Relaxed surfaces of CoNb2O3 (P4/mmm)

Miller indices refer to the conventional cell with roughly a = 4.1 Å, c = 4.0 Å. A slab's termination, or an adsorbate's site, needn't be the most stable one. Unless it was free, the lattice is the bulk crystal's, which may come from another functional.

A (100) slab (6 Co, 12 Nb and 18 O atoms), relaxed in PBEsol with the first 12 atoms held:
36
Lattice="3.9757 0 0 0 8.2915 0 0 0 25.1444" pbc="T T F"
O 1.988 0 11.536
O 0 2.073 11.536
Nb 1.988 2.073 11.536
O 1.988 4.146 11.536
O 0 6.219 11.536
Nb 1.988 6.219 11.536
O 0 0 13.609
Nb 1.988 0 13.609
Co 0 2.073 13.609
O 0 4.146 13.609
Nb 1.988 4.146 13.609
Co 0 6.219 13.609
O 1.988 0 7.393
O 0 2.073 7.394
O 1.988 4.146 7.393
O 0 6.219 7.394
Nb 1.988 2.073 7.502
Nb 1.988 6.219 7.502
Nb 1.988 0 9.413
Co 0 2.073 9.419
Nb 1.988 4.146 9.413
Co 0 6.219 9.419
O 0 0 9.544
O 0 4.146 9.544
O 1.988 0 15.725
O 0 2.073 15.658
O 1.988 4.146 15.725
O 0 6.219 15.658
Nb 1.988 2.073 15.766
Nb 1.988 6.219 15.766
Nb 1.988 0 17.725
Co 0 2.073 17.654
Nb 1.988 4.146 17.725
Co 0 6.219 17.654
O 0 0 18.171
O 0 4.146 18.171

A (110) slab (4 Co, 8 Nb and 12 O atoms), relaxed in PBEsol:
24
Lattice="3.9757 0 0 0 5.863 0 0 0 26.506" pbc="T T F"
O 0 4.789 7.389
Nb 1.988 4.562 7.808
O 1.988 2.915 8.781
Co 0 5.716 9.021
Nb 1.988 1.326 10.11
O 0 1.393 10.114
Nb 1.988 4.274 10.43
O 0 4.254 10.513
Co 0 2.878 11.819
O 1.988 5.856 11.762
Nb 1.988 1.551 13.104
O 0 1.526 13.166
O 0 4.458 13.338
Nb 1.988 4.483 13.4
O 1.988 2.925 14.742
Co 0 5.809 14.686
O 0 1.322 15.992
Nb 1.988 1.343 16.075
O 0 4.325 16.39
Nb 1.988 4.257 16.394
Co 0 2.784 17.483
O 1.988 5.846 17.723
Nb 1.988 1.63 18.696
O 0 1.857 19.115

A (210) slab (12 Co, 24 Nb and 36 O atoms), relaxed in PBEsol with the first 24 atoms held:
72
Lattice="3.9757 0 0 0 18.5405 0 0 0 24.9773" pbc="T T F"
O 0 0 11.098
Nb 1.988 0 11.098
Co 0 4.635 11.098
O 0 9.27 11.098
Nb 1.988 9.27 11.098
Co 0 13.905 11.098
O 1.988 1.854 12.025
O 0 6.489 12.025
Nb 1.988 6.489 12.025
O 1.988 11.124 12.025
O 0 15.759 12.025
Nb 1.988 15.759 12.025
O 0 3.708 12.952
Nb 1.988 3.708 12.952
Co 0 8.343 12.952
O 0 12.978 12.952
Nb 1.988 12.978 12.952
Co 0 17.613 12.952
O 0 0.927 13.879
Nb 1.988 0.927 13.879
O 1.988 5.562 13.879
O 0 10.197 13.879
Nb 1.988 10.197 13.879
O 1.988 14.832 13.879
O 0 1.85 7.23
O 0 11.12 7.23
Nb 1.988 2.037 7.508
Nb 1.988 11.307 7.508
O 0 8.527 7.787
O 0 17.797 7.787
Co 0 6.753 8.052
Co 0 16.023 8.052
O 1.988 3.751 8.311
O 1.988 13.022 8.311
Nb 1.988 8.352 8.36
Nb 1.988 17.622 8.36
Co 0 0.986 9.098
Co 0 10.257 9.098
O 0 5.323 9.164
O 0 14.594 9.164
Nb 1.988 5.548 9.255
Nb 1.988 14.818 9.255
Nb 1.988 2.722 10.133
Nb 1.988 11.992 10.133
O 0 2.745 10.21
O 1.988 7.437 10.185
O 0 12.015 10.21
O 1.988 16.707 10.185
O 0 7.448 14.68
O 0 16.718 14.68
Nb 1.988 7.397 14.756
Nb 1.988 16.667 14.756
Co 0 2.744 14.88
Co 0 12.014 14.88
O 1.988 9.229 15.738
O 1.988 18.499 15.738
O 0 4.732 15.751
O 0 14.002 15.751
Nb 1.988 4.679 15.882
Nb 1.988 13.949 15.882
Co 0 6.529 16.476
Co 0 15.8 16.476
O 0 1.758 16.64
O 0 11.028 16.64
Nb 1.988 1.895 16.664
Nb 1.988 11.165 16.664
Nb 1.988 8.107 17.364
Nb 1.988 17.378 17.364
O 1.988 3.634 17.476
O 1.988 12.905 17.476
O 0 7.912 17.771
O 0 17.182 17.771
